Relaxed structures from a DFT study of Al on Zr's site paired with one Zr vacancy in Al3Zr (I4/mmm)

They can include metastable forms and reference structures, such as a clean host or a free molecule. Learned potentials proposed many of the starting structures, and made any amorphous part.

A periodic cell (Al97Zr30), relaxed in r2SCAN:
127
Lattice="8.0032 -8.0032 0 -8.0032 -8.0032 0 0 0 -17.2244" pbc="T T T"
Al 0.001 -5.997 -17.219
Al -1.997 -3.997 -17.219
Al 2.004 -3.992 -17.222
Al 0.006 -1.997 -17.221
Zr -3.999 -12.003 -15.198
Zr 0.001 -12.004 -15.207
Zr -8.001 -7.999 -15.195
Zr -4.004 -8.002 -15.199
Zr 0.001 -8 -15.202
Zr 4.009 -7.998 -15.195
Zr -3.999 -4.001 -15.198
Zr 0.003 -4 -15.179
Al -1.996 -14.002 -15.054
Al 2 -14.003 -15.064
Al -1.999 -10.003 -15.065
Al 2.004 -10.003 -15.07
Al -1.999 -6 -15.038
Al 2.004 -5.999 -15.031
Al -1.996 -1.999 -15.038
Al 2.001 -2 -15.044
Al -0.002 -14.009 -12.925
Al -2.001 -12.01 -12.929
Al 2.005 -12.007 -12.946
Al -4.003 -10.005 -12.925
Al 0.001 -10.003 -12.949
Al 4.01 -10.003 -12.931
Al -6.003 -8.007 -12.919
Al -2.005 -8.002 -12.928
Al 2.008 -8.001 -12.931
Al 6.006 -8.002 -12.912
Al -4 -6.008 -12.922
Al -0.001 -6.003 -12.909
Al 4.01 -6.003 -12.912
Al -1.998 -4.005 -12.909
Al 2.002 -4.003 -12.905
Al 0 -2.004 -12.907
Al -3.989 -12.005 -10.756
Al 0.01 -11.996 -10.775
Al 3.983 -12.017 -10.759
Zr 2.02 -9.998 -10.753
Al -7.999 -8.002 -10.757
Al -0.001 -8.03 -10.767
Al 4.005 -8.008 -10.766
Al -0.004 -4.011 -10.757
Zr -1.995 -14.008 -10.654
Zr -2.013 -10.009 -10.715
Al -4.007 -8.009 -10.741
Zr -6.008 -6.016 -10.692
Zr 1.999 -2.012 -10.661
Zr -2.003 -6.013 -10.649
Zr 2.003 -6.008 -10.646
Zr -2.001 -2.009 -10.642
Al 1.958 -11.959 -8.592
Al -3.938 -10.016 -8.573
Al 0.03 -10.03 -8.611
Al 3.918 -10.045 -8.594
Al -1.986 -8.094 -8.588
Al 1.983 -8.097 -8.604
Al -6.01 -7.961 -8.586
Al 6.012 -8.01 -8.609
Al -4.08 -6.008 -8.581
Al -0.009 -6.041 -8.613
Al 4.003 -6.003 -8.614
Al -2.04 -4.026 -8.598
Al 2.001 -4.008 -8.613
Al -0.003 -2.005 -8.603
Al 0.067 -13.918 -8.524
Al -1.93 -11.924 -8.531
Zr 5.956 -6.063 -6.562
Zr -2.001 -6.042 -6.562
Zr 1.979 -6.015 -6.57
Zr -2.023 -2.024 -6.563
Zr 1.979 -2.028 -6.565
Al 0.102 -15.895 -6.48
Al 3.808 -12.148 -6.51
Al -3.962 -11.989 -6.481
Al 0.036 -8.165 -6.522
Al 3.982 -8.019 -6.495
Al -4.138 -7.891 -6.483
Al -0.027 -4.023 -6.432
Zr 0.101 -11.801 -6.271
Al 2.183 -9.946 -6.277
Al -2.111 -9.842 -6.307
Al -0.022 -14.055 -4.328
Al -2.082 -12.025 -4.317
Al -4.048 -9.988 -4.292
Al -6.004 -8.029 -4.317
Al 6.002 -8.013 -4.31
Al -2.032 -7.935 -4.263
Al 2.042 -7.934 -4.264
Al -3.971 -6.019 -4.309
Al -0.004 -6.002 -4.302
Al 3.992 -6.01 -4.309
Al -2.001 -4.014 -4.307
Al 1.989 -4.012 -4.305
Al -0.011 -2.008 -4.308
Al 2.116 -12.002 -4.238
Al 4.083 -9.98 -4.247
Al 0.005 -9.859 -4.229
Zr 0.011 -11.987 -2.156
Al -2.014 -9.984 -2.164
Al 2.027 -9.982 -2.161
Al -5.995 -6.005 -2.193
Al -2.001 -5.994 -2.175
Al 2.007 -5.988 -2.159
Al 6.003 -6.002 -2.198
Al 1.994 -2 -2.186
Zr 0.007 -15.994 -2.058
Zr -3.995 -11.998 -2.057
Zr 0.008 -7.995 -2.05
Zr -3.998 -3.998 -2.05
Al -1.985 -1.995 -2.147
Zr -4.012 -7.998 -2.035
Zr 4.016 -7.988 -2.017
Zr 0.003 -4 -2.021
Al 0.004 -13.987 -0.031
Al -1.984 -11.997 -0.03
Al 1.992 -11.998 -0.025
Al -4.003 -10.002 -0.008
Al 0.004 -10.01 -0.024
Al 4.006 -10 0.001
Al -6.005 -7.999 -0.008
Al -2.001 -8.003 -0.006
Al 2.006 -8.004 0
Al 6.013 -7.992 -0.003
Al -4.006 -5.997 -0.005
Al 4.017 -5.992 -0.003

A periodic cell (Al97Zr30), relaxed in r2SCAN:
127
Lattice="8.0032 -8.0032 0 -8.0032 -8.0032 0 0 0 -17.2244" pbc="T T T"
Al 0.004 -5.996 -17.221
Al -1.996 -3.996 -17.221
Zr 0 -16.002 -15.198
Zr -3.999 -12.003 -15.198
Zr -0.001 -12.004 -15.207
Zr -4.002 -8.002 -15.198
Zr 0 -7.999 -15.199
Zr 4.006 -7.997 -15.199
Zr -3.999 -3.999 -15.199
Zr 0.003 -3.996 -15.183
Al -1.999 -14.002 -15.053
Al 2.001 -14.002 -15.063
Al -1.999 -10.003 -15.063
Al 2.002 -10.001 -15.068
Al -1.999 -5.998 -15.042
Al 2.003 -5.997 -15.032
Al -1.997 -1.997 -15.032
Al 2.001 -1.999 -15.046
Al -0.005 -14.007 -12.927
Al -2.005 -12.007 -12.927
Al 2.002 -12.004 -12.945
Al -4.003 -10.003 -12.922
Al -0.002 -10.001 -12.945
Al 4.007 -9.999 -12.929
Al -6.003 -8.003 -12.922
Al -2.005 -7.999 -12.924
Al 2.003 -7.996 -12.929
Al 6.004 -7.997 -12.911
Al -4 -6.004 -12.924
Al -0.004 -5.999 -12.908
Al 4.006 -5.999 -12.911
Al -2 -4.004 -12.908
Al 2 -3.999 -12.905
Al 0.001 -2 -12.905
Al 0.003 -15.996 -10.751
Al -3.993 -12 -10.751
Al 0.007 -11.995 -10.765
Al 3.98 -12.008 -10.759
Zr 2.012 -9.991 -10.751
Al -0.005 -8.022 -10.759
Al 3.999 -8.004 -10.778
Al -0.006 -4.005 -10.761
Zr -2.012 -10.007 -10.7
Al -4.004 -8.003 -10.712
Zr -6.007 -6.011 -10.7
Zr 6.001 -6.002 -10.654
Zr 2 -2 -10.655
Zr -2.007 -6.006 -10.646
Zr 1.997 -6 -10.645
Zr -2.001 -2.003 -10.645
Al 1.964 -11.982 -8.602
Al -3.933 -10.014 -8.556
Al 0.021 -10.039 -8.602
Al 3.912 -10.021 -8.6
Al -1.983 -8.088 -8.559
Al 1.982 -8.09 -8.599
Al 5.998 -8.007 -8.61
Al -6.015 -7.933 -8.556
Al -4.089 -5.982 -8.56
Al -0.017 -6.043 -8.599
Al 3.997 -6.005 -8.61
Al -2.044 -4.016 -8.6
Al 1.997 -4.002 -8.612
Al -0.002 -2.003 -8.612
Al 0.069 -13.928 -8.511
Al -1.925 -11.934 -8.511
Zr 5.925 -6.078 -6.558
Zr -2.015 -6.014 -6.552
Zr 1.986 -6.013 -6.575
Zr -2.014 -2.014 -6.575
Zr 1.963 -2.037 -6.565
Al 0.017 -15.972 -6.478
Al -3.97 -11.987 -6.478
Al 3.797 -11.864 -6.497
Al 0.137 -8.204 -6.497
Al 3.868 -8.135 -6.484
Al -4.018 -8.018 -6.5
Al -0.029 -4.028 -6.433
Zr 0.174 -11.83 -6.256
Al -1.988 -9.905 -6.314
Al -5.903 -5.986 -6.314
Al -0.038 -14.067 -4.335
Al -2.064 -12.042 -4.335
Al -4.033 -9.996 -4.318
Al 4.056 -9.97 -4.295
Al -5.995 -8.033 -4.318
Al 5.988 -8.008 -4.316
Al -2.017 -7.941 -4.283
Al 2.032 -7.946 -4.295
Al -3.941 -6.016 -4.282
Al -0.004 -6.003 -4.308
Al 3.995 -6.015 -4.316
Al -2.002 -4.004 -4.308
Al 1.988 -4.013 -4.308
Al -0.013 -2.012 -4.308
Al 2.13 -11.977 -4.218
Al 0.026 -9.873 -4.219
Zr 0.012 -11.991 -2.15
Al -2.006 -9.987 -2.173
Al 2.021 -9.982 -2.154
Al -5.987 -6.006 -2.172
Al -1.995 -5.995 -2.156
Al 2.01 -5.99 -2.189
Al 5.999 -6.005 -2.194
Al -1.99 -1.99 -2.189
Al 1.997 -2.003 -2.178
Zr -3.99 -11.992 -2.064
Zr -7.992 -7.99 -2.064
Zr -4.005 -8.004 -2.041
Zr 0.005 -7.994 -2.048
Zr 4.01 -7.993 -2.027
Zr -3.994 -3.994 -2.047
Zr 0.002 -3.998 -2.022
Al 0.002 -13.988 -0.031
Al -1.985 -12.001 -0.031
Al 1.993 -11.998 -0.022
Al -4 -10.003 -0.009
Al 0.005 -10.01 -0.022
Al 4.004 -9.999 -0.003
Al -6.003 -8 -0.009
Al -2 -8.002 -0.004
Al 2.004 -7.999 -0.003
Al 6.011 -7.991 -0.01
Al -4.002 -5.999 -0.004
Al 4.012 -5.992 -0.01
Al 2.005 -3.993 -0.002
Al 0.006 -1.994 -0.002

A periodic cell (Al97Zr30), relaxed in r2SCAN:
127
Lattice="8.0032 -8.0032 0 -8.0032 -8.0032 0 0 0 -17.2244" pbc="T T T"
Zr -3.999 -12.004 -15.193
Zr -0.001 -12.005 -15.203
Zr 3.997 -12.004 -15.193
Zr -3.999 -8.002 -15.193
Zr -0.001 -8.001 -15.203
Zr 3.997 -8.002 -15.193
Zr -0.001 -3.999 -15.185
Zr -0.001 0 -15.185
Al -6 -10.003 -15.054
Al -1.998 -10.003 -15.081
Al 1.997 -10.003 -15.081
Al 5.999 -10.003 -15.054
Al -6.003 -6.004 -15.049
Al -2.001 -5.998 -15.049
Al 2 -5.998 -15.049
Al 6.002 -6.004 -15.049
Al 0 -14.007 -12.909
Al -2.001 -12.005 -12.924
Al 1.999 -12.005 -12.924
Al -3.996 -10.003 -12.922
Al -0.001 -10.003 -12.94
Al 3.995 -10.003 -12.922
Al -6.002 -8.003 -12.908
Al -2.001 -8.001 -12.924
Al 1.999 -8.001 -12.924
Al 6.001 -8.003 -12.908
Al -4.002 -6.001 -12.904
Al -0.001 -5.999 -12.909
Al 4.001 -6.001 -12.904
Al -2.002 -4 -12.908
Al 2.001 -4 -12.908
Al -0.001 -2 -12.91
Al -0.001 -3.998 -10.767
Al -0.001 -0.002 -10.767
Al -3.988 -11.996 -10.743
Al 0 -11.986 -10.743
Al 3.987 -11.996 -10.743
Zr -6 -10.003 -10.658
Zr -1.998 -10.003 -10.702
Zr 1.997 -10.003 -10.702
Zr 5.999 -10.003 -10.658
Al -3.988 -8.01 -10.743
Al -0.001 -8.02 -10.743
Al 3.987 -8.01 -10.743
Zr -1.998 -14.006 -10.635
Zr 1.997 -14.006 -10.635
Zr -1.998 -6 -10.635
Zr 1.997 -6 -10.635
Al -0.001 -13.988 -8.583
Al -5.981 -8.017 -8.604
Al 5.98 -8.017 -8.604
Al -4.002 -6.001 -8.596
Al -0.001 -6.018 -8.583
Al 4.001 -6.001 -8.595
Al -2.023 -3.985 -8.604
Al 2.022 -3.985 -8.604
Al -0.001 -2 -8.618
Al -1.978 -11.928 -8.541
Al 1.977 -11.928 -8.541
Al -3.908 -10.003 -8.542
Al -0.001 -10.003 -8.522
Al 3.906 -10.003 -8.542
Al -1.978 -8.078 -8.541
Al 1.977 -8.078 -8.541
Zr -5.993 -6.04 -6.571
Zr -2.011 -5.963 -6.571
Zr 2.01 -5.963 -6.571
Zr 5.992 -6.04 -6.571
Zr -1.981 -2 -6.566
Zr 1.98 -2 -6.566
Al -3.941 -11.957 -6.455
Al 3.939 -11.956 -6.456
Al -3.941 -8.049 -6.455
Al 3.94 -8.049 -6.455
Al 0 -11.989 -6.442
Al -0.002 -8.016 -6.442
Al 8.003 -8.002 -6.426
Al -0.001 -4 -6.426
Al -1.884 -10.005 -6.264
Al 1.883 -10.001 -6.265
Al 0 -14.01 -4.312
Al -1.967 -12.045 -4.316
Al 1.966 -12.044 -4.316
Al -4.012 -10.003 -4.325
Al 4.01 -10.003 -4.325
Al -5.998 -8 -4.308
Al -1.968 -7.962 -4.316
Al 1.966 -7.961 -4.316
Al 5.997 -8 -4.308
Al -4.002 -6.001 -4.325
Al -0.001 -5.996 -4.312
Al 4.001 -6.002 -4.325
Al -2.006 -4.003 -4.308
Al 2.005 -4.003 -4.308
Al -0.001 -2 -4.294
Al -1.945 -10.003 -2.277
Al 1.943 -10.003 -2.277
Al -6.002 -10.003 -2.182
Al 6.001 -10.003 -2.182
Al -5.994 -6.016 -2.177
Al -2.011 -5.987 -2.177
Al 2.009 -5.987 -2.177
Al 5.993 -6.016 -2.177
Zr -3.991 -11.99 -2.06
Zr -0.001 -12.042 -2.051
Zr 3.989 -11.99 -2.06
Zr -3.991 -8.016 -2.06
Zr -0.001 -7.964 -2.051
Zr 3.989 -8.016 -2.06
Zr -0.001 -3.995 -2.032
Zr -0.001 -0.005 -2.032
Al -0.001 -14.014 -0.002
Al -1.998 -11.999 -0.02
Al 1.996 -11.999 -0.021
Al -3.988 -10.003 -0.018
Al -0.001 -10.003 -0.039
Al 3.987 -10.003 -0.018
Al -5.997 -8.009 -0.007
Al -1.998 -8.006 -0.021
Al 1.996 -8.007 -0.021
Al 5.996 -8.009 -0.007
Al -4.002 -6.001 -0.014
Al -0.001 -5.992 -0.002
Al 4.001 -6.001 -0.014
Al -2.007 -3.994 -0.007
Al 2.006 -3.994 -0.007
Al -0.001 -2 0

A periodic cell (Al97Zr30), relaxed in r2SCAN:
127
Lattice="8.0032 -8.0032 0 -8.0032 -8.0032 0 0 0 -17.2244" pbc="T T T"
Zr 0 -12.008 -15.194
Zr -4 -8 -15.193
Zr 0 -7.999 -15.194
Zr 4 -8 -15.193
Zr -4.003 -4.004 -15.193
Zr 0 -4.001 -15.191
Zr 4.003 -4.004 -15.193
Zr 0 0.001 -15.191
Al -1.999 -10.003 -15.068
Al 1.999 -10.003 -15.068
Al -6.001 -10.003 -15.044
Al 6.001 -10.003 -15.044
Al -6.004 -6.003 -15.037
Al -1.999 -6.001 -15.037
Al 1.999 -6.001 -15.037
Al 6.004 -6.003 -15.037
Al 0 -14 -12.902
Al -1.997 -12 -12.912
Al 1.997 -12 -12.912
Al -4.001 -10.003 -12.926
Al 0 -10.003 -12.92
Al 4.001 -10.003 -12.926
Al -6.005 -8 -12.91
Al -1.997 -8.007 -12.912
Al 1.997 -8.007 -12.912
Al 6.005 -8 -12.91
Al -4.002 -6.002 -12.904
Al 0 -6.007 -12.902
Al 4.002 -6.002 -12.904
Al -1.999 -4.004 -12.91
Al 1.999 -4.004 -12.91
Al 0 -2 -12.913
Al 0 -4.001 -10.772
Al 0 0.001 -10.772
Al -3.992 -12 -10.745
Al 0 -11.968 -10.667
Al 3.992 -12 -10.746
Zr -5.999 -10.003 -10.666
Zr -2.012 -10.003 -10.709
Zr 2.012 -10.003 -10.709
Zr 5.999 -10.003 -10.666
Al -3.992 -8.007 -10.746
Al 0 -8.039 -10.667
Al 3.992 -8.007 -10.745
Zr -1.995 -14.003 -10.633
Zr 1.995 -14.003 -10.633
Zr -1.995 -6.003 -10.633
Zr 1.994 -6.003 -10.633
Al 0 -13.994 -8.592
Al -3.909 -10.003 -8.57
Al 3.909 -10.003 -8.57
Al -5.986 -8.014 -8.612
Al 5.986 -8.013 -8.612
Al -4.002 -6.002 -8.598
Al 0 -6.012 -8.592
Al 4.002 -6.002 -8.598
Al -2.017 -3.99 -8.612
Al 2.017 -3.99 -8.612
Al 0 -2 -8.629
Al -1.932 -11.888 -8.54
Al 1.932 -11.888 -8.54
Al -1.932 -8.119 -8.54
Al 1.932 -8.119 -8.54
Zr -5.999 -6.022 -6.568
Zr -2.004 -5.982 -6.568
Zr 2.004 -5.982 -6.568
Zr 5.999 -6.021 -6.568
Zr -1.985 -2 -6.577
Zr 1.985 -2 -6.577
Al -3.956 -11.963 -6.481
Al 3.955 -11.963 -6.481
Al -3.955 -8.044 -6.481
Al 3.956 -8.043 -6.481
Al 0 -16.004 -6.433
Al 0.001 -11.981 -6.425
Al -1.921 -10.004 -6.365
Al 1.921 -10.002 -6.365
Al -0.001 -8.025 -6.425
Al 0 -4.002 -6.433
Al 0 -14.025 -4.323
Al -2.009 -12.056 -4.318
Al 2.009 -12.056 -4.318
Al -4.011 -10.003 -4.331
Al 0 -10.003 -4.317
Al 4.011 -10.003 -4.331
Al -6 -7.998 -4.318
Al -2.009 -7.951 -4.318
Al 2.009 -7.95 -4.318
Al 6 -7.998 -4.318
Al -4.002 -6.002 -4.327
Al 0 -5.982 -4.323
Al 4.002 -6.002 -4.327
Al -2.003 -4.006 -4.318
Al 2.003 -4.006 -4.318
Al 0 -2 -4.3
Al -2 -10.003 -2.167
Al 2 -10.003 -2.167
Al -6.002 -6.008 -2.183
Al -2.002 -5.995 -2.183
Al 2.002 -5.996 -2.182
Al 6.002 -6.008 -2.182
Al -2.001 -2 -2.181
Al 2.001 -2 -2.181
Zr -3.997 -11.999 -2.061
Zr 0 -12.002 -2.073
Zr 3.996 -11.999 -2.061
Zr -3.996 -8.008 -2.061
Zr 0 -8.004 -2.073
Zr 3.997 -8.008 -2.061
Zr 0 -3.996 -2.035
Zr 0 -0.004 -2.035
Al 0 -14.003 -0.009
Al -1.998 -12 -0.013
Al 1.998 -12 -0.013
Al -3.999 -10.003 -0.01
Al 0 -10.003 -0.012
Al 3.999 -10.003 -0.01
Al -6 -8.007 -0.006
Al -1.998 -8.006 -0.013
Al 1.998 -8.006 -0.013
Al 6 -8.007 -0.006
Al -4.002 -6.002 -0.01
Al 0 -6.004 -0.009
Al 4.002 -6.002 -0.01
Al -2.004 -3.996 -0.006
Al 2.004 -3.996 -0.006
Al 0 -2 0.001

A periodic cell (Al97Zr30), relaxed in r2SCAN:
127
Lattice="8.0032 -8.0032 0 -8.0032 -8.0032 0 0 0 -17.2244" pbc="T T T"
Al 0.002 -14.003 -17.221
Al 2.001 -12 -17.216
Al 4.002 -10.004 -17.214
Al 2 -8.008 -17.222
Al 6.002 -8.006 -17.219
Al -4.003 -6.001 -17.222
Al -2.002 -3.999 -17.219
Zr 0.003 -11.999 -15.168
Zr 3.993 -11.996 -15.157
Zr -8 -8.003 -15.189
Zr -4.008 -8.003 -15.199
Zr 0 -8.001 -15.18
Zr 3.996 -8.004 -15.169
Zr -0.001 -4 -15.19
Zr 3.998 -4.001 -15.198
Al -2.006 -10.001 -15.059
Al -2.006 -5.999 -15.052
Al 1.998 -5.998 -15.054
Al 6.002 -6.002 -15.053
Al 1.999 -2.002 -15.051
Al 1.999 -14.004 -15.026
Al 1.997 -9.999 -15.042
Al -1.999 -1.998 -15.032
Al -0.009 -14.004 -12.899
Al -2.009 -12.011 -12.919
Al 1.995 -12.008 -12.879
Al -4.007 -10.004 -12.934
Al -0.043 -9.998 -12.921
Al 4.025 -9.999 -12.901
Al -6.006 -7.997 -12.919
Al -2.018 -7.988 -12.925
Al 6.009 -7.991 -12.904
Al 1.996 -7.944 -12.921
Al -4.002 -5.996 -12.898
Al -0.013 -5.988 -12.909
Al 4.005 -5.992 -12.909
Al -2.004 -4.006 -12.899
Al 1.995 -4.007 -12.913
Al -0.004 -2 -12.916
Al -0.001 -16.003 -10.78
Al -3.995 -12.005 -10.751
Al 1.964 -9.854 -10.808
Al -3.999 -8.008 -10.766
Al -0.017 -8.006 -10.773
Al 3.994 -8.013 -10.77
Al -0.004 -4.01 -10.766
Al 0.028 -11.953 -10.741
Al 3.952 -11.959 -10.734
Zr -2.02 -10 -10.71
Zr -2.013 -5.998 -10.661
Zr 1.999 -5.999 -10.667
Zr 6.007 -6.006 -10.659
Zr -1.997 -1.997 -10.654
Zr 1.995 -2.003 -10.66
Zr -6.006 -6.008 -10.634
Al 1.992 -11.895 -8.654
Al 3.901 -9.954 -8.655
Al 0.003 -13.978 -8.61
Al -1.986 -11.929 -8.575
Al -3.934 -10.014 -8.574
Al 0.019 -9.963 -8.601
Al -2.008 -8.081 -8.581
Al -5.989 -8.015 -8.6
Al 6.014 -8.011 -8.622
Al 0.024 -6.074 -8.623
Al -4.003 -6 -8.612
Al 3.979 -6.047 -8.619
Al -2.019 -3.995 -8.623
Al 2.011 -4.034 -8.612
Al 0.005 -2.01 -8.614
Zr -5.998 -6.007 -6.566
Zr -2.001 -5.999 -6.587
Zr 2.001 -6.016 -6.566
Zr 6.009 -6.027 -6.585
Zr -1.992 -2.004 -6.57
Zr 1.997 -2.018 -6.569
Al -3.972 -11.995 -6.492
Al -0.016 -11.985 -6.477
Al 4 -12.005 -6.465
Zr 2.016 -10.03 -6.498
Al -0.006 -8.058 -6.526
Al -3.967 -8.043 -6.481
Al 3.979 -8.023 -6.511
Al 0.006 -4.02 -6.46
Al -7.991 -8.009 -6.443
Al -1.964 -10.024 -6.345
Al 0.013 -14.019 -4.316
Al -1.995 -12.049 -4.32
Al 2.012 -12.02 -4.302
Al -4.023 -10.01 -4.324
Al 0.053 -10.012 -4.304
Al 4.001 -10.005 -4.3
Al -5.999 -7.999 -4.32
Al -1.991 -7.972 -4.327
Al 2.011 -8.003 -4.319
Al 6.003 -8.006 -4.311
Al -4.003 -6.007 -4.319
Al 0.017 -6.005 -4.328
Al 3.994 -6.014 -4.329
Al -1.994 -4.007 -4.309
Al 2.003 -4.018 -4.323
Al 0.006 -2.006 -4.308
Al -1.996 -10.006 -2.187
Al 2.007 -10.005 -2.159
Al -5.999 -6.004 -2.172
Al -1.999 -6.001 -2.192
Al 2.004 -6.005 -2.173
Al 6.006 -6.01 -2.189
Al -1.998 -2.001 -2.178
Al 2 -2.005 -2.192
Zr -3.994 -12.005 -2.061
Zr -3.998 -8.008 -2.056
Zr -0.001 -8.005 -2.05
Zr 0 -12.007 -2.046
Zr 4.008 -8.004 -2.028
Zr -3.997 -4.003 -2.027
Zr -0.001 -4.004 -2.037
Zr 0.003 -0.002 -2.033
Al -1.999 -12.004 -0.006
Al -4.001 -10.005 -0.012
Al 0.001 -10.004 -0.001
Al -6.001 -8.006 -0.006
Al -1.999 -8.006 -0.007
Al -0.002 -6.004 -0.003
Al 4.004 -6.003 -0.002
Al 2.002 -3.998 -0.008
Al 0.001 -2.002 -0.001

A periodic cell (Al97Zr30), relaxed in r2SCAN:
127
Lattice="8.0032 -8.0032 0 -8.0032 -8.0032 0 0 0 -17.2244" pbc="T T T"
Al -1.996 -3.998 -17.22
Al 1.995 -3.999 -17.219
Al 0 -1.99 -17.221
Zr 0 -16.002 -15.179
Zr 0 -11.998 -15.183
Zr -4.003 -8.001 -15.208
Zr 0 -8.004 -15.192
Zr 4.002 -8.001 -15.208
Zr -3.994 -4 -15.186
Zr 0 -4.004 -15.182
Zr 3.993 -4 -15.186
Al -1.994 -13.994 -15.073
Al 1.993 -13.994 -15.073
Al -6.005 -9.999 -15.06
Al -1.997 -10.01 -15.09
Al 1.997 -10.01 -15.089
Al 6.004 -9.999 -15.06
Al -2 -6.004 -15.049
Al 1.999 -6.004 -15.05
Al 0 -14.005 -12.916
Al -2.006 -12.005 -12.927
Al 2.005 -12.005 -12.927
Al -4 -10.004 -12.928
Al 0 -9.999 -12.947
Al 3.999 -10.004 -12.928
Al -6.003 -7.999 -12.918
Al -2.001 -8.003 -12.931
Al 2 -8.003 -12.931
Al 6.003 -7.999 -12.918
Al -4 -6.002 -12.913
Al 0 -6.003 -12.921
Al 4 -6.002 -12.913
Al -2 -4 -12.917
Al 1.999 -4 -12.917
Al 0 -1.995 -12.92
Al 0 -16.004 -10.78
Al -3.996 -11.998 -10.761
Al 0 -11.987 -10.765
Al 3.995 -11.998 -10.761
Al -3.99 -8.011 -10.764
Al 0 -8.022 -10.778
Al 3.99 -8.011 -10.764
Al 0 -3.998 -10.776
Zr -2 -10.005 -10.715
Zr 2 -10.004 -10.715
Zr -1.999 -1.998 -10.662
Zr 1.998 -1.998 -10.662
Zr -6.004 -6.004 -10.636
Zr -1.994 -6.002 -10.632
Zr 1.994 -6.002 -10.632
Zr 6.003 -6.004 -10.636
Al 0 -13.996 -8.589
Al -1.983 -11.94 -8.563
Al 1.982 -11.94 -8.562
Al -3.923 -10.005 -8.57
Al 0 -10.008 -8.589
Al 3.922 -10.004 -8.57
Al -5.975 -8.016 -8.606
Al 5.974 -8.016 -8.606
Al -3.996 -6.004 -8.601
Al 0 -6.02 -8.587
Al 3.995 -6.005 -8.601
Al -2.026 -3.979 -8.608
Al 2.026 -3.979 -8.608
Al 0 -1.989 -8.613
Al -1.966 -8.082 -8.545
Al 1.965 -8.082 -8.545
Al 0 -11.969 -6.557
Zr -5.975 -6.051 -6.577
Zr 5.975 -6.051 -6.577
Zr -2.001 -5.95 -6.582
Zr 2 -5.951 -6.582
Zr -1.991 -1.991 -6.561
Zr 1.99 -1.991 -6.561
Al -3.972 -11.989 -6.45
Al 3.971 -11.988 -6.451
Al -3.938 -8.028 -6.457
Al 3.938 -8.028 -6.457
Al -0.001 -15.995 -6.394
Al -2.017 -10.035 -6.36
Al 2.015 -10.032 -6.359
Al -0.001 -8.069 -6.441
Al -0.001 -3.986 -6.428
Zr -0.001 -10.143 -4.357
Al -0.001 -13.914 -4.3
Al -2.128 -12.076 -4.309
Al 2.126 -12.076 -4.31
Al -4.037 -9.981 -4.274
Al 4.037 -9.981 -4.275
Al -6.006 -7.962 -4.286
Al -1.987 -7.967 -4.319
Al 1.986 -7.967 -4.319
Al 6.006 -7.962 -4.286
Al -3.979 -6.022 -4.312
Al 0 -5.997 -4.34
Al 3.978 -6.023 -4.312
Al -1.994 -4 -4.311
Al 1.993 -4 -4.311
Al 0 -1.98 -4.289
Al -6.016 -9.986 -2.173
Al 6.015 -9.986 -2.174
Al -2.005 -6.008 -2.188
Al 2.004 -6.008 -2.188
Al -1.932 -13.905 -2.133
Al 1.932 -13.905 -2.134
Al -1.959 -10.089 -2.143
Al 1.958 -10.089 -2.145
Zr -0.001 -8.004 -2.06
Zr 0 -15.979 -2.037
Zr -4.015 -7.995 -2.041
Zr 4.014 -7.995 -2.041
Zr -3.959 -4.007 -2.036
Zr 0 -3.998 -2.026
Zr 3.959 -4.007 -2.036
Al -0.001 -10.066 -0.065
Al -0.001 -13.937 -0.045
Al -1.965 -12.002 -0.05
Al 1.964 -12.002 -0.05
Al -3.997 -10.008 -0.017
Al 3.996 -10.008 -0.017
Al -6.015 -7.977 -0.013
Al -1.998 -8.028 -0.022
Al 1.997 -8.028 -0.022
Al 6.014 -7.977 -0.013
Al -4.012 -5.993 -0.013
Al 0 -6.017 -0.008
Al 4.011 -5.993 -0.013
